Relaxed structures: 4H SiC(11-20) on Pna21 MgSiN2(010)

1 cell of SiC(11-20) on 2 of MgSiN2(010), with [1-100] along [100]; the film is strained by −1.1% and −1.2% in the plane and +0.5% along its normal. The learned potential PET-MAD placed the film on the substrate, for up to three pairs of terminations. DFT then relaxed up to 6 Å on each side of the interface, with the rest of the substrate held and the rest of the film rigid, and the same atoms of each slab alone.

The strained slab of 4H SiC(11-20) alone (48 C and 48 Si atoms), relaxed in r2SCAN+rVV10:
96
Lattice="0 5.2609 0 -9.9478 0 0 0 0 30.24" pbc="T T F"
C -6.829 2.537 6.573
C -1.855 2.529 6.574
C -4.315 0.767 6.664
C -9.29 4.299 6.664
Si -5.094 2.349 6.813
Si -0.121 2.717 6.813
Si -2.59 0.943 6.861
Si -7.564 4.123 6.861
C -9.331 1.674 8.147
Si -7.462 1.679 8.098
C -4.357 3.393 8.147
Si -2.489 3.388 8.098
Si -4.968 5.143 8.135
Si -9.942 5.184 8.135
C -1.857 5.141 8.166
C -6.831 5.187 8.166
C -4.373 0.75 9.717
Si -2.498 0.768 9.727
C -6.856 2.531 9.702
Si -4.987 2.514 9.722
C -1.882 2.536 9.701
Si -0.012 2.553 9.721
C -9.346 4.318 9.717
Si -7.472 4.298 9.727
C -9.344 1.673 11.255
Si -7.468 1.67 11.251
C -4.369 3.394 11.255
Si -2.494 3.397 11.25
C -6.849 5.168 11.262
Si -4.981 5.156 11.259
C -1.875 5.16 11.262
Si -0.007 5.171 11.259
C -4.372 0.766 12.803
Si -2.497 0.771 12.802
C -6.851 2.534 12.802
Si -4.982 2.529 12.802
C -1.877 2.533 12.802
Si -0.008 2.539 12.802
C -9.346 4.3 12.802
Si -7.471 4.296 12.802
C -9.346 1.67 14.347
Si -7.471 1.665 14.347
C -4.372 3.396 14.348
Si -2.497 3.402 14.347
C -6.851 5.164 14.348
Si -4.982 5.16 14.347
C -1.877 5.164 14.347
Si -0.008 5.169 14.347
C -4.372 0.766 15.893
Si -2.497 0.771 15.893
C -6.851 2.534 15.893
Si -4.982 2.529 15.893
C -1.877 2.533 15.893
Si -0.008 2.539 15.892
C -9.346 4.3 15.893
Si -7.471 4.296 15.892
C -9.346 1.67 17.438
Si -7.471 1.665 17.438
C -4.372 3.396 17.438
Si -2.497 3.402 17.438
C -6.851 5.164 17.438
Si -4.982 5.16 17.438
C -1.877 5.164 17.438
Si -0.008 5.169 17.438
C -4.37 0.763 18.981
Si -2.496 0.767 18.985
C -6.848 2.538 18.976
Si -4.98 2.524 18.98
C -1.875 2.53 18.977
Si -0.006 2.543 18.979
C -9.344 4.305 18.98
Si -7.47 4.3 18.986
C -9.347 1.689 20.525
Si -7.473 1.671 20.505
C -4.373 3.378 20.526
Si -2.499 3.397 20.506
Si -4.981 5.143 20.511
C -6.853 5.165 20.536
C -1.88 5.165 20.537
Si -0.007 5.185 20.51
C -4.357 0.758 22.081
Si -2.494 0.762 22.126
Si -4.974 2.502 22.103
C -1.86 2.51 22.075
Si -9.947 2.566 22.101
C -6.833 2.559 22.074
C -9.329 4.311 22.08
Si -7.467 4.308 22.126
Si -0.131 0.111 23.396
Si -7.574 1.485 23.367
Si -2.601 3.584 23.369
Si -5.106 4.958 23.397
C -9.298 1.682 23.569
C -4.323 3.386 23.57
C -6.828 5.178 23.642
C -1.853 5.153 23.643

The interface (48 C, 24 Mg, 48 N and 72 Si atoms), relaxed in r2SCAN+rVV10:
192
Lattice="0 5.2609 0 -9.9478 0 0 0 0 50.4" pbc="T T F"
N -9.279 2.891 6.929
N -4.306 2.891 6.929
Mg -5.025 4.757 7.084
Mg -0.051 4.757 7.084
Si -7.742 3.144 7.409
Si -2.768 3.144 7.409
N -7.038 4.677 7.35
N -2.064 4.677 7.35
N -7.064 2.048 8.533
N -2.09 2.048 8.533
Si -7.532 0.367 8.718
Si -2.558 0.367 8.718
Mg -5.009 2.175 8.701
Mg -0.035 2.175 8.701
N -9.258 0.256 8.904
N -4.284 0.256 8.904
N -6.772 5.019 10.156
N -1.798 5.019 10.156
Si -5.041 4.893 10.336
Si -0.067 4.893 10.336
Mg -7.464 3.079 10.356
Mg -2.49 3.079 10.356
N -9.575 3.203 10.53
N -4.601 3.203 10.53
N -9.567 0.576 11.749
N -4.593 0.576 11.749
Si -5.038 2.261 11.947
Si -0.065 2.261 11.947
Mg -7.463 0.441 11.964
Mg -2.489 0.441 11.964
N -6.767 2.373 12.139
N -1.793 2.373 12.139
N -9.254 2.888 13.372
N -4.28 2.888 13.372
Mg -4.976 4.82 13.547
Mg -0.003 4.82 13.547
Si -7.525 3 13.564
Si -2.551 3 13.564
N -7.078 4.688 13.757
N -2.104 4.688 13.757
N -7.078 2.057 14.977
N -2.104 2.057 14.977
Si -7.525 0.37 15.169
Si -2.551 0.37 15.169
Mg -4.976 2.189 15.186
Mg -0.003 2.189 15.186
N -9.254 0.257 15.362
N -4.28 0.257 15.362
N -6.767 5.004 16.594
N -1.793 5.004 16.594
Mg -7.463 3.072 16.77
Mg -2.489 3.072 16.77
Si -5.038 4.891 16.787
Si -0.065 4.891 16.787
N -9.565 3.204 16.979
N -4.591 3.204 16.979
N -9.565 0.573 18.199
N -4.591 0.573 18.199
Mg -7.463 0.441 18.409
Mg -2.489 0.441 18.409
Si -5.038 2.261 18.392
Si -0.065 2.261 18.392
N -6.767 2.373 18.584
N -1.793 2.373 18.584
N -9.254 2.888 19.817
N -4.28 2.888 19.817
Si -7.522 2.986 20.015
Si -2.553 3.011 19.996
Mg -9.931 4.848 20.013
Mg -4.989 4.802 20.01
N -7.096 4.679 20.202
N -2.106 4.697 20.186
N -7.046 2.034 21.41
N -2.117 2.065 21.403
Si -7.506 0.356 21.627
Si -2.551 0.372 21.602
Mg -4.97 2.111 21.625
Mg -9.947 2.261 21.65
N -9.238 0.352 21.835
N -4.27 0.173 21.875
N -6.747 4.931 23.027
N -1.778 5.04 22.987
Mg -7.398 2.986 23.249
Mg -2.54 3.059 23.159
Si -0.077 5.005 23.242
Si -5.044 4.731 23.278
N -9.457 3.36 23.41
N -4.617 3.021 23.455
N -9.67 0.755 24.688
Mg -7.567 0.281 24.843
N -4.561 0.274 24.81
Si -0.108 2.606 24.827
Si -5.056 2.042 24.891
Mg -2.42 5.164 24.928
N -6.773 2.113 24.99
N -1.75 3.11 25.006
C -4.318 2.794 26.409
Si -5.034 4.558 26.444
C -9.281 2.632 26.49
Si -2.454 2.584 26.513
Si -7.417 2.77 26.483
C -6.848 4.49 26.528
Si -0.06 0.885 26.563
C -1.855 0.888 26.651
C -9.3 0.012 28.019
Si -7.43 0.083 28.027
C -4.354 0.113 27.987
C -6.832 1.854 28.017
Si -4.967 1.884 28.005
Si -9.945 3.529 28.012
C -1.87 3.528 28.032
Si -2.484 0.024 28.08
C -1.874 0.904 29.617
Si -0.003 0.912 29.575
C -9.322 2.673 29.562
Si -7.449 2.708 29.568
C -4.344 2.719 29.558
Si -2.474 2.668 29.581
C -6.846 4.474 29.586
Si -4.98 4.481 29.556
Si -2.482 0.047 31.137
C -9.319 0.052 31.114
Si -7.451 0.07 31.123
C -4.351 0.07 31.109
C -6.843 1.835 31.114
Si -4.97 1.835 31.11
C -1.867 3.548 31.121
Si -9.941 3.551 31.113
Si -9.942 0.929 32.662
C -1.87 0.923 32.663
C -9.322 2.691 32.663
Si -7.453 2.696 32.662
C -4.348 2.691 32.663
Si -2.479 2.687 32.662
C -6.843 4.458 32.662
Si -4.968 4.453 32.662
C -9.322 0.06 34.208
Si -7.453 0.066 34.208
C -4.348 0.06 34.208
Si -2.479 0.056 34.208
C -6.843 1.827 34.208
Si -4.968 1.823 34.207
Si -9.942 3.559 34.208
C -1.87 3.554 34.208
Si -9.942 0.929 35.753
C -1.87 0.923 35.753
C -9.322 2.691 35.753
Si -7.453 2.696 35.753
C -4.348 2.691 35.753
Si -2.479 2.687 35.753
C -6.843 4.458 35.753
Si -4.968 4.453 35.753
C -9.322 0.06 37.298
Si -7.453 0.066 37.298
C -4.348 0.06 37.298
Si -2.479 0.056 37.298
C -6.843 1.827 37.298
Si -4.968 1.823 37.298
Si -9.942 3.559 37.298
C -1.87 3.554 37.298
Si -9.941 0.925 38.845
C -1.867 0.92 38.841
C -9.32 2.687 38.837
Si -7.451 2.7 38.84
C -4.345 2.696 38.837
Si -2.477 2.682 38.84
C -6.841 4.462 38.841
Si -4.967 4.457 38.846
Si -2.477 0.04 40.371
C -9.325 0.062 40.398
Si -7.452 0.082 40.37
C -4.349 0.062 40.397
C -6.844 1.847 40.385
Si -4.969 1.828 40.366
C -1.87 3.536 40.386
Si -9.943 3.555 40.366
C -1.854 0.915 41.942
C -9.304 2.667 41.935
C -4.33 2.717 41.935
C -6.826 4.468 41.941
Si -9.938 0.919 41.986
Si -7.444 2.724 41.962
Si -2.471 2.659 41.963
Si -4.964 4.465 41.986
Si -5.071 1.642 43.227
Si -0.098 3.742 43.229
Si -7.576 0.269 43.256
Si -2.603 5.115 43.257
C -6.795 1.84 43.429
C -1.82 3.543 43.43
C -9.298 0.049 43.504
C -4.325 0.075 43.503
